Relaxed structures from a DFT study of these cases:
- an inhibitor layer of 3-hexyne (bound by hexyne + H* → C6H11*) on Cu2O(100) with 5.6 bridging OH per nm² (a model of copper's native oxide)
- a full inhibitor layer of 3-hexyne (bound by hexyne + H* → C6H11*) on Cu2O(100) with 5.6 bridging OH per nm² (a model of copper's native oxide)

They can include metastable forms and reference structures, such as a clean host or a free molecule. Learned potentials proposed many of the starting structures, and made any amorphous part.

A slab (Cu64H16O40), relaxed in r2SCAN+rVV10 with the first 56 atoms held:
120
Lattice="11.9648 0 0 0 11.9648 0 0 0 27.5" pbc="T T F"
H 2.984 0.804 6.008
H 8.967 0.816 6.012
H 5.975 3.802 6.002
H 11.955 3.81 6.005
H 2.991 6.791 6.003
H 8.97 6.787 6
H 5.982 9.79 6.003
H 11.963 9.783 6.015
O 5.976 2.989 6.521
O 11.957 2.994 6.521
O 2.989 5.976 6.522
O 8.971 5.975 6.521
O 5.98 8.975 6.521
O 11.962 8.967 6.53
O 2.984 11.954 6.526
O 8.966 11.963 6.525
Cu 1.565 0.014 7.71
Cu 4.402 0.014 7.711
Cu 7.549 0.019 7.711
Cu 10.384 0.017 7.71
Cu 1.411 3.013 7.706
Cu 4.558 3.011 7.706
Cu 7.394 3.013 7.707
Cu 10.54 3.014 7.707
Cu 1.57 6.001 7.706
Cu 4.406 5.999 7.708
Cu 7.552 5.999 7.706
Cu 10.388 6.001 7.708
Cu 1.416 8.988 7.714
Cu 4.563 8.997 7.706
Cu 7.397 8.995 7.708
Cu 10.542 8.988 7.713
O 5.975 0.001 8.656
O 2.984 2.989 8.651
O 8.967 2.991 8.653
O 5.98 5.982 8.652
O 11.962 5.983 8.652
O 2.992 8.972 8.655
O 8.968 8.971 8.656
O 11.957 11.963 8.655
Cu 2.983 1.487 9.713
Cu 5.978 1.505 9.71
Cu 8.969 1.488 9.714
Cu 11.959 1.503 9.708
Cu 2.985 4.491 9.708
Cu 5.98 4.481 9.716
Cu 8.97 4.493 9.71
Cu 11.96 4.482 9.714
Cu 2.989 7.469 9.715
Cu 5.978 7.486 9.708
Cu 8.969 7.469 9.718
Cu 11.961 7.485 9.71
Cu 2.986 10.476 9.71
Cu 5.977 10.463 9.717
Cu 8.969 10.476 9.71
Cu 11.958 10.46 9.715
O 5.984 2.99 10.791
O 11.962 2.99 10.789
O 2.986 5.977 10.787
O 8.963 5.978 10.792
O 0.008 8.97 10.793
O 5.983 8.97 10.789
O 2.986 11.962 10.791
O 8.968 11.962 10.791
Cu 1.491 2.987 11.862
Cu 4.495 2.984 11.868
Cu 7.476 2.986 11.866
Cu 10.474 2.987 11.869
Cu 1.496 5.977 11.865
Cu 4.484 5.975 11.851
Cu 7.475 5.979 11.87
Cu 10.459 5.978 11.862
Cu 1.499 8.968 11.869
Cu 4.495 8.97 11.867
Cu 7.477 8.969 11.862
Cu 10.482 8.968 11.868
Cu 1.498 11.959 11.869
Cu 4.479 11.961 11.864
Cu 7.48 11.959 11.871
Cu 10.461 11.96 11.863
O 2.993 2.98 12.925
O 8.975 2.984 12.932
O 5.973 5.978 12.928
O 11.96 5.981 12.924
O 2.999 8.969 12.932
O 8.979 8.969 12.924
O 5.978 11.96 12.93
O 11.962 11.96 12.927
Cu 3.002 1.41 13.875
Cu 8.996 1.411 13.877
Cu 0.004 1.569 13.872
Cu 5.998 1.569 13.875
Cu 0.005 4.406 13.869
Cu 6.008 4.405 13.874
Cu 2.963 4.555 13.87
Cu 8.999 4.559 13.875
Cu 2.955 7.391 13.87
Cu 8.994 7.395 13.871
Cu 6.027 7.547 13.876
Cu 0.012 7.555 13.871
Cu 0.006 10.388 13.875
Cu 6.021 10.386 13.874
Cu 3 10.543 13.876
Cu 8.99 10.542 13.872
O 5.977 2.988 15.059
O 11.937 2.988 15.056
O 2.904 5.972 15.057
O 8.979 5.979 15.058
O 6.009 8.966 15.058
O 11.94 8.971 15.061
O 2.965 11.959 15.064
O 8.967 11.957 15.061
H 0.78 2.99 15.583
H 6.787 2.985 15.584
H 3.703 5.973 15.598
H 9.79 5.981 15.581
H 0.782 8.971 15.591
H 6.821 8.969 15.581
H 3.772 11.959 15.593
H 9.777 11.953 15.587

A slab (C18Cu64H46O40), relaxed in r2SCAN+rVV10 with the first 56 atoms held:
168
Lattice="11.9648 0 0 0 11.9648 0 0 0 27.5" pbc="T T F"
H 2.984 0.804 6.008
H 8.967 0.816 6.012
H 5.975 3.802 6.002
H 11.955 3.81 6.005
H 2.991 6.791 6.003
H 8.97 6.787 6
H 5.982 9.79 6.003
H 11.963 9.783 6.015
O 5.976 2.989 6.521
O 11.957 2.994 6.521
O 2.989 5.976 6.522
O 8.971 5.975 6.521
O 5.98 8.975 6.521
O 11.962 8.967 6.53
O 2.984 11.954 6.526
O 8.966 11.963 6.525
Cu 1.565 0.014 7.71
Cu 4.402 0.014 7.711
Cu 7.549 0.019 7.711
Cu 10.384 0.017 7.71
Cu 1.411 3.013 7.706
Cu 4.558 3.011 7.706
Cu 7.394 3.013 7.707
Cu 10.54 3.014 7.707
Cu 1.57 6.001 7.706
Cu 4.406 5.999 7.708
Cu 7.552 5.999 7.706
Cu 10.388 6.001 7.708
Cu 1.416 8.988 7.714
Cu 4.563 8.997 7.706
Cu 7.397 8.995 7.708
Cu 10.542 8.988 7.713
O 5.975 0.001 8.656
O 2.984 2.989 8.651
O 8.967 2.991 8.653
O 5.98 5.982 8.652
O 11.962 5.983 8.652
O 2.992 8.972 8.655
O 8.968 8.971 8.656
O 11.957 11.963 8.655
Cu 2.983 1.487 9.713
Cu 5.978 1.505 9.71
Cu 8.969 1.488 9.714
Cu 11.959 1.503 9.708
Cu 2.985 4.491 9.708
Cu 5.98 4.481 9.716
Cu 8.97 4.493 9.71
Cu 11.96 4.482 9.714
Cu 2.989 7.469 9.715
Cu 5.978 7.486 9.708
Cu 8.969 7.469 9.718
Cu 11.961 7.485 9.71
Cu 2.986 10.476 9.71
Cu 5.977 10.463 9.717
Cu 8.969 10.476 9.71
Cu 11.958 10.46 9.715
O 0.024 2.989 10.778
O 5.975 2.991 10.786
O 2.977 5.98 10.784
O 8.941 5.98 10.798
O 0.113 8.966 10.792
O 5.94 8.968 10.799
O 2.956 11.962 10.806
O 8.949 11.963 10.778
Cu 7.443 0 11.828
Cu 1.52 2.968 11.842
Cu 7.49 3.018 11.827
Cu 10.487 3 11.828
Cu 7.49 8.944 11.803
Cu 10.573 8.925 11.846
Cu 10.449 11.92 11.83
Cu 4.512 2.932 11.889
Cu 1.502 5.926 11.875
Cu 4.425 5.988 11.908
Cu 7.425 5.983 11.857
Cu 10.446 5.957 11.863
Cu 1.551 9.037 11.947
Cu 4.489 9.01 11.942
Cu 1.456 11.95 11.867
Cu 4.46 11.956 11.854
O 9.027 8.936 12.831
O 5.956 0.022 12.907
O 3.006 2.925 12.928
O 8.993 3.051 12.886
O 11.958 5.88 12.915
O 11.92 11.875 12.921
O 5.927 5.971 12.951
O 3.02 9.094 13.057
Cu 8.954 10.565 13.714
Cu 8.954 1.449 13.793
Cu 11.693 1.505 13.835
Cu 6.217 1.61 13.803
Cu 2.911 4.538 13.802
Cu 8.971 7.386 13.828
Cu 0.115 7.486 13.805
Cu 6.193 10.377 13.804
Cu 11.812 4.322 13.884
Cu 6.146 4.402 13.881
Cu 8.938 4.61 13.862
Cu 2.916 7.445 13.87
Cu 6.184 7.529 13.892
Cu 11.861 10.308 13.882
Cu 2.379 1.568 13.989
Cu 3.624 10.41 14.241
O 8.83 0.004 14.944
O 11.508 2.911 15.041
O 2.896 5.96 15.005
O 0.139 8.879 15.044
O 6.458 8.975 15.011
H 4.32 0.676 15.062
O 6.301 2.978 15.055
O 8.882 6.011 15.071
O 1.817 0.398 15.308
H 7.382 8.991 15.301
H 9.588 -0.001 15.542
H 7.18 2.971 15.456
H 8.006 6.032 15.479
C 4.087 11.731 15.636
H 0.236 2.829 15.709
H 9.796 9.786 15.692
H 4.215 3.833 15.899
C 2.703 11.633 15.919
H 11.592 5.762 16.026
H 4.191 7.927 15.977
C 3.755 5.896 16.076
H 6.132 11.417 16.135
C 11.404 8.576 16.189
H 1.735 4.126 16.441
C 10.207 9.116 16.45
C 4.392 6.995 16.509
H 1.621 9.907 16.469
C 5.164 11.398 16.648
C 3.849 4.524 16.671
H 1.2 7.55 16.79
C 11.499 6.191 17.03
H 5.061 10.377 17.028
C 2.145 10.719 16.979
C 0.146 7.591 17.082
C 2.51 4.015 17.204
H 10.435 6.212 17.265
H 7.979 10.497 17.256
H 0.329 11.843 17.33
H 5.305 1.458 17.398
H 6.152 7.754 17.392
H 8.623 8.056 17.416
H 2.579 2.96 17.479
H 4.598 4.512 17.464
H 2.961 10.269 17.546
C 9.346 8.855 17.644
H 0.038 5.521 17.728
C 5.318 7.103 17.679
C 5.191 0.445 17.793
H 5.752 6.13 17.925
C 1.163 11.438 17.904
H 2.194 4.584 18.081
H 0.113 7.962 18.112
C 8.578 10.101 18.081
H 1.645 0.298 18.434
H 4.262 0.412 18.369
H 9.264 10.891 18.395
H 6.021 0.25 18.476
H 9.947 8.473 18.474
H 0.764 10.743 18.643
H 4.221 8.671 18.71
C 4.646 7.687 18.925
H 7.902 9.884 18.91
H 3.83 7.044 19.261
H 5.358 7.801 19.745
